Relaxed structures from a DFT study of a vacancy of O at the 180° domain wall on (100) in polar orthorhombic (Pca21) Hf0.5Zr0.5O2

They can include metastable forms and reference structures, such as a clean host or a free molecule. Learned potentials proposed many of the starting structures, and made any amorphous part.

The defect with the wall at one place (Hf32O127Zr32), relaxed in r2SCAN+rVV10:
191
Lattice="5.0629 5.039 0 -5.0629 5.039 0 -0.0854 -0.0874 41.9046" pbc="T T T"
Hf -4.949 4.937 0.155
Hf 0.114 4.937 0.155
O -2.819 5.786 0.582
O 2.243 5.785 0.582
O -1.223 3.43 1.249
O -1.223 8.469 1.249
O 1.293 3.597 1.359
O 1.293 8.635 1.359
O -0.467 0.803 1.917
O -0.467 5.842 1.917
Zr -2.412 4.908 2.438
Zr 2.651 4.908 2.438
Hf 0.076 2.572 2.771
Hf 0.076 7.611 2.771
O -3.096 6.657 3.226
O 1.967 6.657 3.225
O -1.162 3.945 3.85
O 3.901 3.945 3.85
O -3.714 3.932 3.99
O 1.349 3.933 3.99
O -0.588 1.569 4.511
O -0.588 6.608 4.511
Zr -2.446 2.561 5.053
Zr -2.446 7.6 5.053
Hf 0.085 4.901 5.392
Hf 0.086 9.94 5.393
O -3.137 5.878 5.879
O 1.926 5.878 5.879
O -1.173 3.533 6.454
O -1.174 8.571 6.454
O 1.343 3.536 6.621
O 1.343 8.575 6.621
O -0.601 0.865 7.134
O -0.601 5.904 7.134
Zr -2.45 4.911 7.681
Zr 2.613 4.911 7.681
Hf 0.077 2.567 8.016
Hf 0.077 7.606 8.016
O -3.15 6.628 8.513
O 1.914 6.628 8.512
O -1.18 3.933 9.075
O 3.883 3.933 9.075
O -3.726 3.933 9.249
O 1.337 3.934 9.248
O -0.611 1.563 9.759
O -0.611 6.602 9.759
Zr -2.458 2.558 10.308
Zr -2.458 7.597 10.308
Hf 0.071 4.903 10.641
Hf 0.071 9.942 10.641
O -3.158 5.881 11.142
O 1.905 5.881 11.141
O -1.185 3.537 11.699
O -1.185 8.576 11.699
O 1.33 3.535 11.874
O 1.331 8.575 11.877
O -0.618 0.868 12.385
O -0.619 5.907 12.385
Zr -2.464 4.911 12.935
Zr 2.599 4.911 12.934
Hf 0.065 2.566 13.267
Hf 0.066 7.605 13.268
O -3.166 6.626 13.769
O 1.9 6.628 13.767
O -1.192 3.93 14.324
O 3.872 3.932 14.325
O -3.739 3.932 14.507
O 1.324 3.934 14.498
O -0.624 1.562 15.014
O -0.624 6.6 15.01
Zr -2.47 2.556 15.563
Zr -2.469 7.597 15.559
Hf 0.059 4.902 15.891
Hf 0.061 9.944 15.898
O -3.165 5.88 16.395
O 1.893 5.878 16.388
O -1.198 3.539 16.951
O -1.195 8.575 16.95
O 1.318 3.529 17.119
O 1.319 8.581 17.14
O -0.622 0.866 17.649
O -0.629 5.906 17.639
Zr -2.472 4.913 18.188
Zr 2.585 4.905 18.184
Hf 0.057 2.571 18.52
Hf 0.056 7.603 18.524
O -3.167 6.63 19.021
O 1.899 6.631 18.998
O -1.206 3.933 19.573
O 3.858 3.932 19.578
O 1.31 3.943 19.734
O -3.757 3.909 19.791
O -0.587 1.593 20.302
O -0.628 6.604 20.272
Zr -2.475 2.548 20.801
Zr -2.478 7.604 20.803
Hf 0.034 4.901 21.149
Hf -4.988 4.911 21.155
O -3.131 5.829 21.608
O 1.911 5.855 21.606
O -1.278 3.567 22.214
O -1.153 8.587 22.203
O 1.296 3.512 22.313
O -0.506 5.871 22.946
O -0.537 0.835 22.967
Zr -2.525 4.926 23.427
Zr 2.565 4.934 23.416
Hf 0.07 2.6 23.748
Hf 0.097 7.645 23.719
O -2.901 6.807 24.109
O 2.175 6.818 24.067
O -1.317 3.814 24.886
O 3.746 3.823 24.868
O -3.869 4.152 24.869
O 1.199 4.17 24.878
O 0.179 1.717 25.605
O 0.206 6.763 25.599
Zr 2.347 2.584 26.013
Zr 2.338 7.618 26.018
Hf -0.159 4.925 26.342
Hf 4.902 4.914 26.344
O -2.121 5.829 26.743
O 2.937 5.823 26.739
O 1.108 3.509 27.432
O 1.109 8.548 27.432
O -1.412 3.557 27.557
O -1.408 8.597 27.555
O 0.478 0.831 28.109
O 0.479 5.872 28.111
Zr -2.697 4.908 28.623
Zr 2.364 4.906 28.623
Hf -0.156 2.572 28.955
Hf -0.155 7.611 28.96
O -2.014 6.644 29.425
O 3.047 6.643 29.423
O -3.957 3.94 30.029
O 1.105 3.94 30.029
O -1.412 3.935 30.185
O 3.651 3.935 30.185
O 0.521 1.574 30.707
O 0.521 6.613 30.708
Zr -2.682 2.561 31.245
Zr 2.38 2.561 31.246
Hf -0.146 4.903 31.583
Hf 4.918 4.904 31.582
O -1.989 5.877 32.071
O 3.074 5.877 32.071
O 1.114 3.536 32.645
O 1.114 8.575 32.644
O -1.403 3.534 32.809
O -1.403 8.573 32.809
O 0.537 0.865 33.33
O 0.537 5.903 33.33
Zr -2.671 4.911 33.871
Zr 2.392 4.911 33.871
Hf -0.139 2.569 34.208
Hf -0.139 7.608 34.207
O -1.979 6.634 34.701
O 3.084 6.633 34.701
O -3.941 3.934 35.268
O 1.121 3.934 35.268
O -1.394 3.942 35.429
O 3.669 3.942 35.429
O 0.541 1.569 35.962
O 0.541 6.609 35.962
Zr -2.665 2.562 36.494
Zr 2.398 2.562 36.494
Hf -0.129 4.902 36.835
Hf -0.129 9.94 36.835
O -1.979 5.871 37.325
O 3.084 5.871 37.325
O 1.131 3.542 37.897
O 1.131 8.581 37.897
O -1.391 3.518 38.029
O -1.391 8.557 38.029
O 0.509 0.838 38.618
O 0.509 5.877 38.618
Zr -2.636 4.903 39.114
Zr 2.427 4.903 39.114
Hf -0.154 2.571 39.45
Hf -0.154 7.61 39.45
O -2.109 6.705 39.912
O 2.953 6.705 39.912
O -3.853 3.852 40.529
O 1.21 3.852 40.529
O -1.309 4.064 40.629
O 3.753 4.064 40.629
O 0.186 1.659 41.266
O 0.186 6.698 41.266
Zr -2.641 2.523 41.732
Zr 2.422 2.523 41.733

The defect with the wall at one place (Hf32O127Zr32), relaxed in r2SCAN+rVV10:
191
Lattice="5.0629 5.039 0 -5.0629 5.039 0 -0.0854 -0.0874 41.9046" pbc="T T T"
Hf -4.949 4.938 0.155
Hf 0.114 4.938 0.155
O -2.82 5.786 0.582
O 2.243 5.786 0.582
O -1.223 3.43 1.249
O -1.223 8.469 1.249
O 1.293 3.596 1.359
O 1.293 8.635 1.359
O -0.467 0.802 1.917
O -0.467 5.841 1.917
Zr -2.411 4.906 2.438
Zr 2.652 4.906 2.438
Hf 0.077 2.57 2.771
Hf 0.077 7.609 2.771
O -3.096 6.655 3.225
O 1.967 6.655 3.225
O -1.161 3.943 3.849
O 3.902 3.943 3.849
O -3.713 3.93 3.99
O 1.35 3.93 3.99
O -0.586 1.567 4.511
O -0.586 6.606 4.511
Zr -2.444 2.557 5.053
Zr -2.444 7.596 5.053
Hf 0.087 4.897 5.392
Hf 0.087 9.937 5.392
O -3.135 5.874 5.879
O 1.928 5.874 5.878
O -1.171 3.528 6.453
O -1.171 8.567 6.454
O 1.345 3.531 6.62
O 1.345 8.57 6.62
O -0.599 0.86 7.134
O -0.599 5.899 7.134
Zr -2.447 4.905 7.681
Zr 2.616 4.905 7.681
Hf 0.08 2.561 8.015
Hf 0.08 7.6 8.015
O -3.147 6.622 8.512
O 1.916 6.622 8.512
O -1.177 3.927 9.074
O 3.886 3.927 9.074
O -3.723 3.927 9.248
O 1.34 3.927 9.247
O -0.608 1.556 9.758
O -0.608 6.595 9.758
Zr -2.455 2.55 10.308
Zr -2.455 7.589 10.307
Hf 0.075 4.896 10.64
Hf 0.075 9.935 10.641
O -3.154 5.873 11.141
O 1.908 5.873 11.141
O -1.181 3.529 11.698
O -1.181 8.568 11.698
O 1.334 3.527 11.874
O 1.335 8.567 11.876
O -0.615 0.859 12.384
O -0.615 5.899 12.383
Zr -2.459 4.901 12.935
Zr 2.603 4.901 12.934
Hf 0.069 2.556 13.266
Hf 0.071 7.596 13.267
O -3.162 6.615 13.769
O 1.903 6.617 13.767
O -1.187 3.92 14.323
O 3.877 3.921 14.324
O -3.733 3.921 14.507
O 1.33 3.922 14.499
O -0.62 1.551 15.012
O -0.621 6.588 15.007
Zr -2.465 2.544 15.563
Zr -2.464 7.585 15.559
Hf 0.064 4.891 15.89
Hf 0.066 9.933 15.897
O -3.164 5.871 16.396
O 1.896 5.867 16.389
O -1.192 3.527 16.949
O -1.189 8.562 16.95
O 1.325 3.519 17.123
O 1.325 8.569 17.142
O -0.624 0.855 17.642
O -0.629 5.896 17.632
Zr -2.465 4.9 18.189
Zr 2.591 4.891 18.185
Hf 0.06 2.556 18.519
Hf 0.058 7.589 18.524
O -3.169 6.611 19.026
O 1.894 6.61 19.002
O -1.2 3.919 19.571
O 3.862 3.917 19.579
O 1.316 3.926 19.746
O -3.75 3.894 19.797
O -0.593 1.569 20.28
O -0.64 6.577 20.254
Zr -2.469 2.528 20.797
Zr -2.477 7.584 20.804
Hf -4.988 4.896 21.159
Hf 0.032 4.887 21.153
O -3.152 5.834 21.637
O 1.878 5.87 21.635
O -1.268 3.531 22.215
O -1.138 8.549 22.2
O 1.31 3.509 22.346
O -0.624 0.858 22.908
O -0.589 5.881 22.903
Zr -2.515 4.901 23.439
Zr 2.578 4.909 23.428
Hf 0.059 7.611 23.745
Hf 0.039 2.572 23.772
O -3.153 6.679 24.234
O 1.948 6.685 24.192
O -1.223 3.91 24.843
O 3.837 3.915 24.823
O -3.778 3.956 24.922
O 1.288 3.981 24.935
O -0.529 1.607 25.585
O -0.509 6.666 25.578
Zr -2.503 2.553 26.035
Zr 2.562 2.555 26.027
Hf -4.989 4.876 26.36
Hf 0.062 4.887 26.359
O -2.861 5.729 26.733
O 2.176 5.738 26.734
O 1.197 3.328 27.498
O -1.321 3.65 27.501
O 1.196 8.367 27.501
O -1.319 8.704 27.496
O 0.195 0.724 28.221
O 0.175 5.761 28.228
Zr -2.71 4.901 28.646
Zr 2.344 4.9 28.643
Hf -0.153 2.562 28.969
Hf -0.157 7.604 28.971
O -2.125 6.7 29.374
O 2.943 6.693 29.373
O -3.949 3.973 30.06
O 1.113 3.973 30.06
O -1.404 3.925 30.181
O 3.658 3.927 30.18
O 0.481 1.61 30.736
O 0.481 6.649 30.735
Zr -2.692 2.573 31.249
Zr 2.37 2.574 31.251
Hf -0.151 4.909 31.585
Hf 4.912 4.909 31.585
O -2.012 5.874 32.051
O 3.051 5.874 32.052
O 1.109 3.54 32.657
O 1.11 8.578 32.657
O -1.406 3.542 32.808
O -1.406 8.581 32.808
O 0.523 0.865 33.337
O 0.523 5.904 33.337
Zr -2.677 4.917 33.871
Zr 2.386 4.917 33.872
Hf -0.143 2.576 34.21
Hf -0.142 7.615 34.21
O -1.988 6.642 34.695
O 3.075 6.642 34.695
O -3.944 3.941 35.272
O 1.119 3.941 35.272
O -1.397 3.947 35.428
O 3.666 3.948 35.428
O 0.535 1.577 35.965
O 0.535 6.616 35.965
Zr -2.668 2.567 36.495
Zr 2.395 2.567 36.494
Hf -0.132 4.906 36.836
Hf 4.931 4.906 36.836
O -1.983 5.874 37.323
O 3.08 5.874 37.323
O 1.129 3.545 37.898
O 1.129 8.584 37.898
O -1.392 3.521 38.029
O -1.392 8.56 38.029
O 0.507 0.841 38.618
O 0.507 5.88 38.618
Zr -2.638 4.905 39.114
Zr 2.425 4.905 39.114
Hf -0.155 2.574 39.451
Hf -0.155 7.613 39.451
O -2.111 6.708 39.911
O 2.952 6.708 39.911
O -3.854 3.854 40.529
O 1.209 3.854 40.529
O -1.31 4.066 40.629
O 3.753 4.066 40.629
O 0.185 1.66 41.265
O 0.185 6.699 41.265
Zr -2.641 2.523 41.733
Zr 2.422 2.523 41.733

The defect with the wall at one place (Hf32O127Zr32), relaxed in r2SCAN+rVV10:
191
Lattice="5.0629 5.039 0 -5.0629 5.039 0 -0.0854 -0.0874 41.9046" pbc="T T T"
Hf -4.951 4.936 0.155
Hf 0.112 4.936 0.155
O -2.821 5.786 0.581
O 2.241 5.786 0.581
O -1.223 3.431 1.248
O -1.223 8.47 1.248
O 1.293 3.596 1.359
O 1.293 8.635 1.359
O -0.468 0.803 1.917
O -0.467 5.842 1.918
Zr -2.412 4.907 2.438
Zr 2.651 4.907 2.438
Hf 0.077 2.571 2.771
Hf 0.077 7.61 2.771
O -3.095 6.656 3.226
O 1.968 6.656 3.225
O -1.161 3.945 3.849
O 3.902 3.945 3.849
O -3.712 3.932 3.99
O 1.35 3.932 3.99
O -0.586 1.569 4.511
O -0.586 6.608 4.511
Zr -2.443 2.561 5.053
Zr -2.443 7.6 5.053
Hf 0.088 4.9 5.392
Hf 0.088 9.939 5.392
O -3.134 5.877 5.879
O 1.929 5.877 5.878
O -1.17 3.532 6.453
O -1.17 8.571 6.453
O 1.347 3.535 6.62
O 1.346 8.574 6.62
O -0.597 0.864 7.134
O -0.597 5.903 7.134
Zr -2.446 4.91 7.681
Zr 2.617 4.91 7.681
Hf 0.082 2.566 8.015
Hf 0.082 7.605 8.015
O -3.145 6.627 8.512
O 1.919 6.627 8.512
O -1.174 3.933 9.074
O 3.889 3.933 9.074
O -3.721 3.933 9.248
O 1.342 3.933 9.247
O -0.605 1.562 9.758
O -0.606 6.601 9.758
Zr -2.452 2.557 10.308
Zr -2.451 7.596 10.308
Hf 0.078 4.902 10.64
Hf 0.078 9.942 10.641
O -3.151 5.881 11.141
O 1.911 5.881 11.141
O -1.178 3.537 11.698
O -1.178 8.575 11.698
O 1.338 3.535 11.874
O 1.338 8.575 11.876
O -0.611 0.868 12.383
O -0.612 5.907 12.383
Zr -2.455 4.91 12.935
Zr 2.607 4.91 12.934
Hf 0.073 2.565 13.266
Hf 0.075 7.604 13.267
O -3.158 6.624 13.769
O 1.908 6.626 13.767
O -1.182 3.929 14.323
O 3.881 3.931 14.324
O -3.729 3.93 14.507
O 1.334 3.932 14.499
O -0.616 1.56 15.011
O -0.617 6.598 15.007
Zr -2.46 2.555 15.563
Zr -2.459 7.596 15.559
Hf -4.992 4.904 15.897
Hf 0.069 4.902 15.889
O -3.16 5.883 16.397
O 1.9 5.879 16.39
O -1.186 3.539 16.948
O -1.184 8.574 16.949
O 1.331 3.532 17.124
O 1.331 8.581 17.143
O -0.62 0.868 17.64
O -0.625 5.909 17.63
Zr -2.46 4.913 18.189
Zr 2.597 4.904 18.186
Hf 0.066 2.568 18.518
Hf 0.063 7.601 18.524
O -3.166 6.623 19.028
O 1.897 6.62 19.004
O -1.194 3.932 19.57
O 3.868 3.93 19.579
O -3.744 3.906 19.799
O 1.322 3.937 19.751
O -0.641 6.588 20.249
O -0.593 1.58 20.273
Zr -2.461 2.54 20.797
Zr -2.47 7.597 20.806
Hf -4.985 4.91 21.159
Hf 0.035 4.903 21.154
O -3.155 5.853 21.643
O 1.873 5.892 21.642
O -1.264 3.547 22.216
O -1.131 8.563 22.201
O 1.317 3.528 22.358
O -0.636 0.886 22.889
O -0.6 5.906 22.888
Zr -2.514 4.918 23.443
Zr 2.583 4.929 23.431
Hf 0.058 7.623 23.75
Hf 0.041 2.587 23.774
O 1.924 6.679 24.218
O -3.177 6.671 24.258
O -1.206 3.949 24.84
O 3.853 3.951 24.82
O -3.761 3.954 24.956
O 1.306 3.977 24.968
O -0.613 1.592 25.534
O -0.596 6.648 25.531
Zr -2.484 2.582 26.047
Zr 2.578 2.582 26.04
Hf -5.011 4.911 26.382
Hf 0.047 4.918 26.382
O -3.13 5.858 26.846
O 1.929 5.864 26.844
O -1.222 8.611 27.45
O -1.224 3.568 27.455
O 1.292 3.523 27.558
O 1.292 8.56 27.559
O -0.521 0.832 28.203
O -0.524 5.872 28.206
Zr -2.5 4.932 28.659
Zr 2.563 4.932 28.656
Hf 0.076 2.602 28.986
Hf 0.074 7.641 28.986
O -2.876 6.79 29.363
O 2.186 6.788 29.364
O -1.315 3.826 30.121
O 3.748 3.827 30.119
O -3.861 4.155 30.129
O 1.202 4.156 30.129
O 0.184 1.721 30.851
O 0.181 6.76 30.851
Zr -2.708 2.582 31.271
Zr 2.355 2.583 31.272
Hf -0.151 4.918 31.597
Hf 4.912 4.918 31.597
O -2.122 5.822 32
O 2.942 5.822 32
O 1.119 3.506 32.688
O 1.119 8.545 32.688
O -1.399 3.554 32.804
O -1.399 8.593 32.803
O 0.482 0.83 33.365
O 0.482 5.869 33.364
Zr -2.687 4.905 33.875
Zr 2.376 4.906 33.875
Hf -0.148 2.572 34.212
Hf -0.148 7.61 34.212
O -2.011 6.647 34.675
O 3.052 6.647 34.675
O -3.948 3.939 35.284
O 1.115 3.939 35.284
O -1.401 3.94 35.427
O 3.662 3.94 35.427
O 0.521 1.577 35.971
O 0.521 6.616 35.971
Zr -2.674 2.563 36.495
Zr 2.389 2.563 36.494
Hf -0.135 4.9 36.837
Hf -0.135 9.939 36.837
O -1.992 5.867 37.317
O 3.071 5.867 37.317
O 1.127 3.539 37.902
O 1.127 8.578 37.902
O -1.395 3.516 38.028
O -1.395 8.555 38.028
O 0.5 0.834 38.62
O 0.5 5.873 38.62
Zr -2.641 4.901 39.113
Zr 2.422 4.901 39.113
Hf -0.157 2.57 39.451
Hf -0.158 7.609 39.451
O -2.116 6.705 39.909
O 2.947 6.705 39.909
O -3.855 3.851 40.531
O 1.207 3.852 40.531
O -1.312 4.063 40.628
O 3.751 4.063 40.628
O 0.18 1.658 41.266
O 0.179 6.697 41.266
Zr -2.641 2.523 41.733
Zr 2.422 2.523 41.733
